Relaxed structures from a DFT study of these cases:
- (cyclopentadienyl)tris(dimethylamido)hafnium adsorbed on a full inhibitor layer of 1,3-dimethylimidazol-2-ylidene (bound by IMe → C5H7N2* + ½ H2; 3.8 per nm²) on bare Ru(0001)
- the reaction HfCp(NMe2)3 → C11H22HfN3* + H* (by C-H scission; HfCp(NMe2)3 = (cyclopentadienyl)tris(dimethylamido)hafnium) at a full inhibitor layer of 1,3-dimethylimidazol-2-ylidene (bound by IMe → C5H7N2* + ½ H2; 3.8 per nm²) on bare Ru(0001)
- the reaction HfCp(NMe2)3 → Hf(C5H5)(NMe2)2* + NMe2* (HfCp(NMe2)3 = (cyclopentadienyl)tris(dimethylamido)hafnium) at a full inhibitor layer of 1,3-dimethylimidazol-2-ylidene (bound by IMe → C5H7N2* + ½ H2; 3.8 per nm²) on bare Ru(0001)
- (cyclopentadienyl)tris(dimethylamido)hafnium adsorbed on a full inhibitor layer of 1,3-dimethylimidazol-2-ylidene (bound by IMe → C5H7N2* + ½ H2; 3.8 per nm²), less one molecule per cell, on bare Ru(0001)
- the reaction HfCp(NMe2)3 → C11H22HfN3* + H* (by C-H scission; HfCp(NMe2)3 = (cyclopentadienyl)tris(dimethylamido)hafnium) at a full inhibitor layer of 1,3-dimethylimidazol-2-ylidene (bound by IMe → C5H7N2* + ½ H2; 3.8 per nm²), less one molecule per cell, on bare Ru(0001)
- the reaction HfCp(NMe2)3 → Hf(C5H5)(NMe2)2* + NMe2* (HfCp(NMe2)3 = (cyclopentadienyl)tris(dimethylamido)hafnium) at a full inhibitor layer of 1,3-dimethylimidazol-2-ylidene (bound by IMe → C5H7N2* + ½ H2; 3.8 per nm²), less one molecule per cell, on bare Ru(0001)

They can include metastable forms and reference structures, such as a clean host or a free molecule. Learned potentials proposed many of the starting structures, and made any amorphous part.

A slab (C41H65HfN15Ru100), relaxed in r2SCAN+rVV10 with the first 50 atoms held:
222
Lattice="13.485 0 0 -6.7425 11.6784 0 0 0 32.5" pbc="T T F"
Ru 0 1.557 6
Ru 2.697 1.557 6
Ru 5.394 1.557 6
Ru 8.091 1.557 6
Ru 10.788 1.557 6
Ru -1.349 3.893 6
Ru 1.348 3.893 6
Ru 4.045 3.893 6
Ru 6.742 3.893 6
Ru 9.439 3.893 6
Ru -2.697 6.229 6
Ru 0 6.229 6
Ru 2.697 6.229 6
Ru 5.394 6.229 6
Ru 8.091 6.229 6
Ru -4.046 8.564 6
Ru -1.349 8.564 6
Ru 1.348 8.564 6
Ru 4.045 8.564 6
Ru 6.742 8.564 6
Ru -5.394 10.9 6
Ru -2.697 10.9 6
Ru 0 10.9 6
Ru 2.697 10.9 6
Ru 5.394 10.9 6
Ru 1.348 0.779 8.126
Ru 4.045 0.779 8.126
Ru 6.742 0.779 8.126
Ru 9.439 0.779 8.126
Ru 12.136 0.779 8.126
Ru 0 3.114 8.126
Ru 2.697 3.114 8.126
Ru 5.394 3.114 8.126
Ru 8.091 3.114 8.126
Ru 10.788 3.114 8.126
Ru -1.349 5.45 8.126
Ru 1.348 5.45 8.126
Ru 4.045 5.45 8.126
Ru 6.742 5.45 8.126
Ru 9.439 5.45 8.126
Ru -2.697 7.786 8.126
Ru 0 7.786 8.126
Ru 2.697 7.786 8.126
Ru 5.394 7.786 8.126
Ru 8.091 7.786 8.126
Ru -4.046 10.121 8.126
Ru -1.349 10.121 8.126
Ru 1.348 10.121 8.126
Ru 4.045 10.121 8.126
Ru 6.742 10.121 8.126
Ru 8.097 1.547 10.235
Ru 2.697 1.553 10.245
Ru 5.398 1.553 10.244
Ru 10.789 1.559 10.231
Ru 1.343 3.902 10.234
Ru 4.049 3.899 10.246
Ru 6.731 3.893 10.238
Ru 9.456 3.9 10.247
Ru -2.689 6.229 10.237
Ru 2.695 6.214 10.247
Ru 5.393 6.22 10.232
Ru 8.091 6.228 10.249
Ru 4.039 8.539 10.242
Ru -4.049 8.572 10.234
Ru -1.358 8.578 10.242
Ru 6.751 8.561 10.241
Ru -5.381 10.902 10.244
Ru -2.687 10.892 10.242
Ru 5.388 10.897 10.245
Ru 0 1.564 10.255
Ru -1.331 3.877 10.251
Ru -0.003 6.204 10.252
Ru 1.341 8.56 10.272
Ru 0.014 10.903 10.275
Ru 2.682 10.899 10.253
Ru 12.175 0.713 12.299
Ru 1.407 0.796 12.258
Ru 4.042 0.805 12.27
Ru 9.465 0.774 12.333
Ru 2.715 3.12 12.266
Ru 5.369 3.12 12.266
Ru 8.12 3.15 12.259
Ru 10.778 3.085 12.267
Ru 1.341 5.424 12.293
Ru 6.754 5.424 12.27
Ru 9.428 5.43 12.276
Ru 2.699 7.731 12.271
Ru 8.125 7.745 12.31
Ru -2.638 7.794 12.294
Ru -0.041 7.784 12.297
Ru 5.388 7.805 12.309
Ru 4.046 10.093 12.26
Ru 6.754 10.114 12.263
Ru 6.747 0.878 12.381
Ru -1.39 5.356 12.409
Ru -4.063 10.109 12.42
Ru 1.418 10.053 12.42
Ru -1.304 10.217 12.389
Ru 0.039 3.041 12.474
Ru 4.074 5.45 12.462
C -1.714 7.77 14.187
H -0.597 7.949 14.204
C 12.786 0.144 14.262
H 6.822 11.023 14.325
C 9.563 0.661 14.436
C 6.545 1.125 14.41
H 11.134 2.765 14.448
C -1.959 5.361 14.407
H 1.443 7.315 14.402
C 8.359 7.476 14.394
C 5.148 8.078 14.405
C -4.396 9.878 14.439
C 2.011 9.961 14.439
C 0.152 2.514 14.458
H 8.149 3.433 14.507
C 4.381 5.691 14.469
C -1.086 10.49 14.525
H 1.414 4.876 14.621
H 9.162 6.774 14.646
H 4.327 8.767 14.65
H 3.804 0.501 14.679
H 2.958 3.374 14.692
H 10.553 0.93 14.784
H 6.522 4.058 14.767
H 7.446 7.068 14.837
H -2.116 8.591 14.767
H 5.205 11.413 14.836
H 8.865 1.372 14.862
H 6.047 8.503 14.858
H -0.39 9.733 14.882
H 2.182 1.108 14.964
N -0.182 1.293 15.014
N -1.946 6.599 14.976
H -2.056 10.294 14.979
N 6.105 0.057 15.121
H 4.568 2.787 15.066
N 4.872 6.816 15.087
N -4.838 8.742 15.069
N 2.538 11.057 15.061
C 7.29 3.411 15.199
C 2.954 0.454 15.365
N 6.814 2.066 15.392
C 10.854 3.164 15.429
C 3.773 3.445 15.418
C 1.569 7.648 15.442
N -2.316 4.56 15.468
N 4.219 4.81 15.521
N 1.956 9.036 15.474
N -4.251 10.772 15.481
H 9.791 3.016 15.588
N 0.528 3.251 15.566
C 0.932 4.634 15.578
H 0.075 5.291 15.711
H 2.355 7.047 15.904
H 0.626 7.499 15.979
H 11.413 2.629 16.197
H 7.616 3.816 16.159
C -2.266 6.586 16.309
H 3.265 0.799 16.352
C -0.018 1.287 16.379
H 3.424 3.118 16.401
H 1.637 4.786 16.394
C 5.03 6.63 16.441
C -4.959 8.925 16.427
C 2.782 10.841 16.395
C 6.102 0.294 16.473
C 6.545 1.56 16.649
C -2.508 5.289 16.623
C 0.426 2.518 16.731
C 4.629 5.365 16.717
C 2.415 9.568 16.66
C -4.591 10.203 16.691
H -2.328 7.492 16.889
H -0.22 0.406 16.966
H 3.189 11.615 17.024
H 5.403 7.416 17.076
H 8.195 8.131 17.074
H -0.954 11.221 17.176
H 6.697 2.146 17.54
H 10.672 4.819 17.542
H 4.6 4.808 17.639
H 2.437 8.989 17.571
H -4.54 10.754 17.615
H 0.664 2.947 17.692
H -0.151 6.244 18.113
H 2.539 6.37 18.056
H -0.078 8.845 18.327
H -1.801 8.856 18.767
H 4.371 9.039 18.841
C 0.524 5.904 18.885
C 1.935 5.958 18.85
C -0.796 9.184 19.081
H -0.794 10.285 19.054
H 2.786 10.719 19.389
H 4.235 7.404 19.51
C 4.102 8.461 19.74
C 0.142 5.304 20.112
C 2.426 5.392 20.052
N 2.746 8.746 20.165
H 3.464 5.298 20.339
C 2.586 10.185 20.33
H -0.874 5.127 20.437
N -0.449 8.712 20.404
H 4.83 8.731 20.52
H 1.571 10.432 20.648
Hf 1.187 7.529 20.706
C 1.318 4.983 20.829
H 3.286 10.58 21.082
H -2.413 8.88 21.179
C -1.383 9.211 21.388
H -1.401 10.313 21.4
H 1.363 4.525 21.806
H -1.108 8.87 22.387
N 1.278 7.537 22.741
H -0.372 6.24 22.925
H 2.927 8.812 22.953
C 0.386 6.729 23.544
C 2.258 8.209 23.567
H 0.924 5.944 24.1
H 2.871 7.493 24.136
H -0.149 7.34 24.287
H 1.775 8.872 24.301

A slab (C41H65HfN15Ru100), relaxed in r2SCAN+rVV10 with the first 50 atoms held:
222
Lattice="13.485 0 0 -6.7425 11.6784 0 0 0 32.5" pbc="T T F"
Ru 0 1.557 6
Ru 2.697 1.557 6
Ru 5.394 1.557 6
Ru 8.091 1.557 6
Ru 10.788 1.557 6
Ru -1.349 3.893 6
Ru 1.348 3.893 6
Ru 4.045 3.893 6
Ru 6.742 3.893 6
Ru 9.439 3.893 6
Ru -2.697 6.229 6
Ru 0 6.229 6
Ru 2.697 6.229 6
Ru 5.394 6.229 6
Ru 8.091 6.229 6
Ru -4.046 8.564 6
Ru -1.349 8.564 6
Ru 1.348 8.564 6
Ru 4.045 8.564 6
Ru 6.742 8.564 6
Ru -5.394 10.9 6
Ru -2.697 10.9 6
Ru 0 10.9 6
Ru 2.697 10.9 6
Ru 5.394 10.9 6
Ru 1.348 0.779 8.126
Ru 4.045 0.779 8.126
Ru 6.742 0.779 8.126
Ru 9.439 0.779 8.126
Ru 12.136 0.779 8.126
Ru 0 3.114 8.126
Ru 2.697 3.114 8.126
Ru 5.394 3.114 8.126
Ru 8.091 3.114 8.126
Ru 10.788 3.114 8.126
Ru -1.349 5.45 8.126
Ru 1.348 5.45 8.126
Ru 4.045 5.45 8.126
Ru 6.742 5.45 8.126
Ru 9.439 5.45 8.126
Ru -2.697 7.786 8.126
Ru 0 7.786 8.126
Ru 2.697 7.786 8.126
Ru 5.394 7.786 8.126
Ru 8.091 7.786 8.126
Ru -4.046 10.121 8.126
Ru -1.349 10.121 8.126
Ru 1.348 10.121 8.126
Ru 4.045 10.121 8.126
Ru 6.742 10.121 8.126
Ru 8.097 1.548 10.235
Ru 2.697 1.553 10.244
Ru 5.398 1.554 10.244
Ru 10.789 1.56 10.231
Ru 1.342 3.903 10.233
Ru 4.049 3.899 10.245
Ru 6.73 3.893 10.238
Ru 9.456 3.9 10.246
Ru -2.688 6.229 10.237
Ru 2.695 6.215 10.247
Ru 5.393 6.221 10.232
Ru 8.09 6.228 10.249
Ru 4.039 8.539 10.243
Ru -4.049 8.572 10.234
Ru -1.357 8.578 10.243
Ru 6.751 8.562 10.241
Ru -5.381 10.902 10.243
Ru -2.687 10.893 10.242
Ru 5.388 10.897 10.245
Ru 0 1.564 10.254
Ru -1.331 3.878 10.251
Ru -0.003 6.204 10.253
Ru 1.341 8.56 10.274
Ru 0.014 10.904 10.275
Ru 2.682 10.898 10.253
Ru 12.175 0.714 12.299
Ru 1.407 0.796 12.257
Ru 4.041 0.805 12.27
Ru 9.465 0.775 12.332
Ru 2.714 3.121 12.265
Ru 5.369 3.12 12.267
Ru 10.777 3.086 12.266
Ru 8.119 3.15 12.259
Ru 1.341 5.424 12.293
Ru 6.753 5.425 12.27
Ru 9.427 5.431 12.275
Ru 2.698 7.732 12.271
Ru 8.124 7.745 12.31
Ru -2.639 7.794 12.295
Ru -0.041 7.784 12.3
Ru 5.388 7.806 12.31
Ru 4.046 10.093 12.26
Ru 6.755 10.114 12.263
Ru 6.747 0.877 12.381
Ru -1.391 5.356 12.412
Ru -4.064 10.109 12.418
Ru 1.419 10.055 12.422
Ru -1.304 10.217 12.389
Ru 0.039 3.042 12.473
Ru 4.075 5.45 12.46
C -1.709 7.768 14.186
H -0.589 7.944 14.203
C 12.788 0.148 14.264
H 6.824 11.028 14.328
C 9.567 0.665 14.433
C 6.545 1.124 14.411
C -1.958 5.361 14.413
H 1.44 7.321 14.407
C 8.361 7.476 14.395
C 5.149 8.081 14.406
C -4.396 9.879 14.437
C 2.016 9.964 14.44
C 0.15 2.52 14.458
H 11.11 2.77 14.453
H 8.154 3.429 14.509
C 4.381 5.694 14.468
C -1.085 10.489 14.525
H 1.418 4.88 14.618
H 9.164 6.773 14.645
H 4.332 8.774 14.65
H 3.8 0.504 14.672
H 2.948 3.372 14.699
H 10.557 0.936 14.778
H 6.528 4.06 14.768
H 7.448 7.069 14.839
H -2.107 8.592 14.762
H 5.207 11.417 14.838
H 8.868 1.374 14.861
H 6.051 8.502 14.859
H -0.389 9.734 14.883
H 2.179 1.111 14.963
N -0.182 1.298 15.014
H 4.572 2.8 15.034
N -1.943 6.6 14.979
H -2.055 10.293 14.979
N 6.103 0.058 15.122
N 4.867 6.82 15.088
N -4.834 8.743 15.068
N 2.549 11.06 15.058
C 7.294 3.41 15.2
C 2.952 0.457 15.361
N 6.813 2.065 15.393
C 10.855 3.166 15.442
C 3.777 3.445 15.41
C 1.579 7.651 15.446
N -2.319 4.562 15.475
N 4.212 4.814 15.519
N 1.973 9.038 15.474
N -4.252 10.775 15.478
H 9.797 3.015 15.629
N 0.528 3.257 15.565
C 0.934 4.639 15.575
H 0.08 5.299 15.707
H 2.366 7.046 15.897
H 0.641 7.507 15.993
H 11.434 2.629 16.194
H 7.621 3.814 16.161
H 3.267 0.801 16.347
C -2.265 6.591 16.312
C -0.014 1.293 16.379
H 3.451 3.104 16.395
H 1.64 4.788 16.391
C 5.013 6.636 16.444
C -4.956 8.928 16.427
C 2.811 10.841 16.388
C 6.096 0.295 16.474
C -2.51 5.295 16.627
C 6.541 1.561 16.65
C 0.43 2.524 16.731
C 4.611 5.37 16.718
C 2.451 9.567 16.654
C -4.591 10.206 16.688
H -2.328 7.497 16.891
H -0.214 0.412 16.966
H 3.226 11.614 17.012
H 5.38 7.421 17.082
H 8.2 8.133 17.075
H -0.964 11.224 17.177
H 6.69 2.148 17.54
H 10.665 4.828 17.547
H 4.573 4.815 17.64
H 2.489 8.984 17.562
H -4.546 10.762 17.61
H 0.67 2.954 17.69
H 2.404 6.359 18.018
H -0.267 6.093 18.239
H 0.147 8.927 18.351
H -1.612 8.956 18.598
C 1.873 5.894 18.836
H 4.331 8.966 18.914
C 0.47 5.765 18.959
C -0.643 9.223 19.05
H -0.612 10.322 19.121
H 2.74 10.635 19.427
H 4.197 7.335 19.588
C 4.05 8.391 19.811
C 2.469 5.322 19.986
C 0.201 5.115 20.192
H 3.526 5.272 20.203
N 2.682 8.666 20.205
N -0.461 8.618 20.352
C 2.513 10.103 20.364
H -0.78 4.884 20.582
H 4.762 8.673 20.602
H 1.489 10.349 20.648
Hf 1.133 7.398 20.709
C 1.437 4.841 20.82
H -2.514 8.644 20.868
H 3.19 10.506 21.134
C -1.537 8.983 21.246
H -1.604 10.077 21.363
H 1.575 4.365 21.779
H -1.38 8.544 22.231
N 0.983 7.309 22.743
H 1.836 9.238 22.819
H 0.041 5.464 23.106
C 1.437 8.471 23.486
C 0.455 6.315 23.648
H 0.614 8.924 24.061
H 2.231 8.211 24.202
H 1.224 5.939 24.341
H -0.353 6.735 24.267

A slab (C36H58HfN13Ru100), relaxed in r2SCAN+rVV10 with the first 50 atoms held:
208
Lattice="13.485 0 0 -6.7425 11.6784 0 0 0 30" pbc="T T F"
Ru 0 1.557 6
Ru 2.697 1.557 6
Ru 5.394 1.557 6
Ru 8.091 1.557 6
Ru 10.788 1.557 6
Ru -1.349 3.893 6
Ru 1.348 3.893 6
Ru 4.045 3.893 6
Ru 6.742 3.893 6
Ru 9.439 3.893 6
Ru -2.697 6.229 6
Ru 0 6.229 6
Ru 2.697 6.229 6
Ru 5.394 6.229 6
Ru 8.091 6.229 6
Ru -4.046 8.564 6
Ru -1.349 8.564 6
Ru 1.348 8.564 6
Ru 4.045 8.564 6
Ru 6.742 8.564 6
Ru -5.394 10.9 6
Ru -2.697 10.9 6
Ru 0 10.9 6
Ru 2.697 10.9 6
Ru 5.394 10.9 6
Ru 1.348 0.779 8.126
Ru 4.045 0.779 8.126
Ru 6.742 0.779 8.126
Ru 9.439 0.779 8.126
Ru 12.136 0.779 8.126
Ru 0 3.114 8.126
Ru 2.697 3.114 8.126
Ru 5.394 3.114 8.126
Ru 8.091 3.114 8.126
Ru 10.788 3.114 8.126
Ru -1.349 5.45 8.126
Ru 1.348 5.45 8.126
Ru 4.045 5.45 8.126
Ru 6.742 5.45 8.126
Ru 9.439 5.45 8.126
Ru -2.697 7.786 8.126
Ru 0 7.786 8.126
Ru 2.697 7.786 8.126
Ru 5.394 7.786 8.126
Ru 8.091 7.786 8.126
Ru -4.046 10.121 8.126
Ru -1.349 10.121 8.126
Ru 1.348 10.121 8.126
Ru 4.045 10.121 8.126
Ru 6.742 10.121 8.126
Ru 8.089 1.548 10.239
Ru 10.793 1.567 10.226
Ru -1.344 3.89 10.245
Ru 1.348 3.899 10.229
Ru 4.048 3.898 10.25
Ru 6.737 3.894 10.25
Ru 0.006 6.215 10.25
Ru 2.701 6.216 10.244
Ru 5.393 6.22 10.236
Ru 8.088 6.226 10.244
Ru 4.042 8.545 10.242
Ru -4.037 8.565 10.243
Ru 1.343 8.572 10.246
Ru 6.755 8.563 10.237
Ru -5.384 10.903 10.243
Ru -2.691 10.898 10.239
Ru 5.389 10.899 10.248
Ru -0.002 1.566 10.252
Ru 2.694 1.553 10.26
Ru 5.398 1.552 10.257
Ru 9.451 3.888 10.263
Ru -2.693 6.227 10.254
Ru -1.352 8.567 10.251
Ru 0.009 10.9 10.269
Ru 2.686 10.905 10.251
Ru 12.175 0.732 12.304
Ru 1.378 0.807 12.267
Ru 4.042 0.802 12.284
Ru 9.457 0.818 12.326
Ru 2.709 3.113 12.278
Ru 5.377 3.123 12.279
Ru 8.099 3.14 12.277
Ru 10.795 3.14 12.293
Ru 1.339 5.443 12.281
Ru 6.766 5.429 12.28
Ru 9.446 5.406 12.292
Ru -1.355 5.473 12.3
Ru -2.663 7.761 12.286
Ru -0.008 7.755 12.277
Ru 2.682 7.752 12.262
Ru 5.39 7.808 12.317
Ru 8.128 7.752 12.312
Ru -1.329 10.103 12.347
Ru 4.051 10.105 12.269
Ru 6.753 10.106 12.26
Ru 6.702 0.809 12.409
Ru -4.067 10.126 12.424
Ru 1.426 10.101 12.412
Ru -0.01 3.1 12.451
Ru 4.072 5.454 12.455
C 12.694 0.326 14.331
C 6.298 0.724 14.434
C 9.486 0.904 14.435
C 8.422 7.547 14.401
C 5.178 8.055 14.415
C -4.452 9.963 14.442
C 2.029 10.173 14.41
C -0.229 2.766 14.458
C 4.252 5.726 14.48
C -1.167 10.004 14.46
H 6.814 11.328 14.47
H 5.99 3.545 14.616
H 2.53 3.615 14.632
H 9.328 6.959 14.61
H 2.353 7.341 14.563
H 4.413 8.809 14.657
H 3.681 0.647 14.758
H 10.446 1.272 14.8
H 8.726 1.578 14.82
H 7.707 3.216 14.837
H 1.045 5.234 14.821
H -0.418 9.278 14.767
H 5.116 11.512 14.84
H 2.002 1.184 14.866
H 7.581 7.017 14.86
H 0.654 7.685 14.883
H 6.104 8.412 14.87
H -2.122 9.678 14.878
H -0.689 5.53 14.956
N -0.502 1.562 15.058
N 4.791 6.824 15.103
N -4.922 8.836 15.066
N -0.828 11.272 15.1
N 2.514 11.28 15.055
H 4.019 2.854 15.216
C 6.716 3.059 15.28
C 1.668 7.833 15.267
C 2.769 0.575 15.357
N 6.412 1.659 15.443
C 3.274 3.619 15.44
C 0.16 5.03 15.439
N 1.987 9.227 15.417
N -0.069 3.615 15.531
N 3.877 4.924 15.538
N -4.382 10.879 15.47
H 10.192 4.789 15.579
H -2.846 7.078 16.229
H 1.772 7.348 16.238
H -1.133 7.502 16.223
H 6.693 3.541 16.257
H 2.962 0.959 16.358
C -0.479 1.658 16.431
H 2.773 3.39 16.383
H 0.296 5.424 16.446
C -5.159 9.057 16.405
C 2.749 11.036 16.387
C 9.643 4.488 16.463
C 4.766 6.698 16.473
C -0.921 11.483 16.455
C 2.424 9.743 16.617
C 6.13 1.105 16.674
C -0.212 2.953 16.733
C -4.824 10.343 16.66
C 4.198 5.5 16.751
H 8.294 6.212 16.842
H 10.482 2.482 16.863
C -2.023 7.411 16.86
H 9.854 0.128 17.045
H 12.824 0.801 17.058
C 9.782 3.256 17.137
C 8.642 5.232 17.129
H 5.136 7.478 17.117
H 7.952 8.289 17.059
H -1.204 10.694 17.13
H -2.266 8.427 17.211
H 2.468 9.143 17.51
H 6.188 1.685 17.579
H -4.86 10.922 17.567
H -0.164 3.47 17.678
H 4.002 5.003 17.686
N -1.804 6.508 17.969
H 0.263 6.965 18.109
C 8.865 3.232 18.217
C 8.156 4.458 18.213
C -0.647 6.935 18.733
Hf 10.491 5.067 18.801
H 11.279 1.899 18.859
H 8.744 2.43 18.932
H 7.389 4.757 18.913
H -0.783 7.949 19.143
H -3.381 8.094 19.481
H -0.445 6.263 19.571
H -0.635 2.017 19.659
C 11.782 2.277 19.747
N -1.895 3.703 19.895
H 8.492 7.905 20.2
N 9.763 6.211 20.333
C -3.927 7.642 20.312
H 11.398 1.728 20.621
H -0.116 4.039 21.011
C -1.208 4.157 21.095
H -3.583 8.111 21.246
H -1.425 5.207 21.299
H 9.211 4.511 21.434
C 9.047 5.592 21.428
H 7.96 5.769 21.37
H -1.527 3.576 21.974
H 9.384 5.983 22.4

A slab (C36H58HfN13Ru100), relaxed in r2SCAN+rVV10 with the first 50 atoms held:
208
Lattice="13.485 0 0 -6.7425 11.6784 0 0 0 30" pbc="T T F"
Ru 0 1.557 6
Ru 2.697 1.557 6
Ru 5.394 1.557 6
Ru 8.091 1.557 6
Ru 10.788 1.557 6
Ru -1.349 3.893 6
Ru 1.348 3.893 6
Ru 4.045 3.893 6
Ru 6.742 3.893 6
Ru 9.439 3.893 6
Ru -2.697 6.229 6
Ru 0 6.229 6
Ru 2.697 6.229 6
Ru 5.394 6.229 6
Ru 8.091 6.229 6
Ru -4.046 8.564 6
Ru -1.349 8.564 6
Ru 1.348 8.564 6
Ru 4.045 8.564 6
Ru 6.742 8.564 6
Ru -5.394 10.9 6
Ru -2.697 10.9 6
Ru 0 10.9 6
Ru 2.697 10.9 6
Ru 5.394 10.9 6
Ru 1.348 0.779 8.126
Ru 4.045 0.779 8.126
Ru 6.742 0.779 8.126
Ru 9.439 0.779 8.126
Ru 12.136 0.779 8.126
Ru 0 3.114 8.126
Ru 2.697 3.114 8.126
Ru 5.394 3.114 8.126
Ru 8.091 3.114 8.126
Ru 10.788 3.114 8.126
Ru -1.349 5.45 8.126
Ru 1.348 5.45 8.126
Ru 4.045 5.45 8.126
Ru 6.742 5.45 8.126
Ru 9.439 5.45 8.126
Ru -2.697 7.786 8.126
Ru 0 7.786 8.126
Ru 2.697 7.786 8.126
Ru 5.394 7.786 8.126
Ru 8.091 7.786 8.126
Ru -4.046 10.121 8.126
Ru -1.349 10.121 8.126
Ru 1.348 10.121 8.126
Ru 4.045 10.121 8.126
Ru 6.742 10.121 8.126
Ru 8.09 1.548 10.24
Ru 10.791 1.567 10.226
Ru -1.344 3.89 10.245
Ru 1.348 3.9 10.229
Ru 4.048 3.898 10.249
Ru 6.736 3.894 10.249
Ru 2.7 6.218 10.244
Ru 5.393 6.22 10.235
Ru 8.088 6.226 10.243
Ru 4.041 8.545 10.241
Ru -4.036 8.566 10.242
Ru 1.344 8.572 10.248
Ru 6.754 8.563 10.236
Ru -5.383 10.903 10.243
Ru -2.692 10.897 10.24
Ru 5.388 10.899 10.247
Ru -0.002 1.566 10.251
Ru 2.694 1.552 10.26
Ru 5.398 1.553 10.257
Ru 9.451 3.889 10.263
Ru -2.693 6.228 10.254
Ru 0.006 6.216 10.25
Ru -1.353 8.567 10.25
Ru 0.008 10.901 10.269
Ru 2.685 10.906 10.252
Ru 12.173 0.732 12.3
Ru 1.378 0.806 12.268
Ru 4.04 0.802 12.285
Ru 9.459 0.818 12.33
Ru 2.708 3.113 12.278
Ru 5.375 3.122 12.279
Ru 8.099 3.141 12.278
Ru 10.795 3.141 12.293
Ru 1.339 5.445 12.282
Ru 6.765 5.427 12.28
Ru 9.447 5.408 12.292
Ru -1.356 5.473 12.301
Ru -2.664 7.762 12.287
Ru -0.008 7.757 12.278
Ru 2.682 7.751 12.263
Ru 5.384 7.809 12.316
Ru 8.123 7.75 12.306
Ru -1.33 10.108 12.348
Ru 4.05 10.105 12.268
Ru 6.752 10.106 12.259
Ru 6.703 0.815 12.408
Ru -0.008 3.098 12.449
Ru -4.071 10.123 12.429
Ru 1.422 10.1 12.414
Ru 4.07 5.452 12.453
C 12.684 0.317 14.325
C 6.312 0.752 14.438
C 9.494 0.893 14.441
C 8.378 7.538 14.395
C 5.146 8.061 14.411
C -4.481 9.951 14.445
C 2.007 10.168 14.417
C -0.228 2.755 14.456
C 4.246 5.722 14.479
C -1.185 10.042 14.459
H 6.809 11.324 14.463
H 2.541 3.588 14.646
H 9.281 6.954 14.619
H 4.369 8.806 14.645
H 6.042 3.596 14.684
H 2.334 7.292 14.703
H 3.664 0.617 14.777
H 10.447 1.264 14.82
H 8.728 1.562 14.823
H 7.756 3.214 14.818
H 7.529 7.012 14.841
H 0.626 7.715 14.792
H -0.466 9.296 14.789
H 5.109 11.498 14.831
H 1.992 1.175 14.89
H 1.109 5.21 14.905
H -0.626 5.517 14.891
H 6.063 8.432 14.872
H -2.156 9.751 14.859
N -0.521 1.553 15.052
N 4.771 6.827 15.101
N -4.976 8.828 15.059
N -0.822 11.302 15.1
N 2.519 11.266 15.057
H 4.053 2.848 15.194
C 6.782 3.075 15.303
C 1.59 7.838 15.295
C 2.751 0.554 15.376
C 3.301 3.599 15.439
C 0.175 5.015 15.446
N 1.943 9.228 15.429
N 6.448 1.679 15.451
N -0.077 3.602 15.531
N 3.884 4.914 15.537
N -4.417 10.862 15.48
H 10.369 4.369 15.758
H -2.46 6.544 15.937
H 6.82 3.532 16.291
H 1.542 7.4 16.293
H -1.077 7.577 16.3
H 2.95 0.929 16.38
C -0.533 1.653 16.425
H 2.823 3.356 16.39
H -2.707 8.228 16.435
C 8.252 9.044 16.394
C 2.756 11.021 16.388
H 0.232 5.416 16.461
C 4.748 6.701 16.471
C -0.897 11.503 16.457
H 8.504 6.098 16.593
C -2.102 7.326 16.605
C 2.401 9.737 16.624
C 6.174 1.12 16.682
C -0.258 2.945 16.729
C 9.768 4.274 16.655
C 4.197 5.495 16.749
C -4.886 10.326 16.66
H 9.876 0.109 17.042
H 12.743 0.801 17.049
H 7.86 8.271 17.032
C 8.773 5.181 17.093
H 5.106 7.487 17.115
H -1.18 10.711 17.129
H 10.477 2.358 17.503
H 2.437 9.139 17.519
H 6.256 1.691 17.591
C 9.798 3.194 17.564
H -4.931 10.903 17.568
H -0.252 3.47 17.67
H 4.007 4.997 17.685
N -2.15 6.921 17.998
C 8.19 4.662 18.274
C 8.83 3.43 18.568
H -0.569 8.217 18.559
H -2.186 8.933 18.642
C -1.62 8.003 18.813
H 7.406 5.127 18.854
Hf -2.963 5.266 18.895
H 8.625 2.799 19.422
H 8.848 7.603 19.485
H -0.575 2.197 19.555
H 0.649 4.327 19.624
N -1.464 4.116 19.704
H 11.15 2.205 19.78
H -0.251 5.837 19.835
H -1.677 7.767 19.877
C -1.412 2.716 20.054
C -0.236 4.778 20.105
C 8.925 7.25 20.519
N 9.849 6.139 20.614
H 7.913 6.982 20.863
H -1.262 2.58 21.136
H -4.226 8.102 21.13
H -0.076 4.709 21.192
H -2.78 4.861 22.03
C 9.989 5.682 21.977
H 9.033 5.33 22.397
H -3.139 6.491 22.634
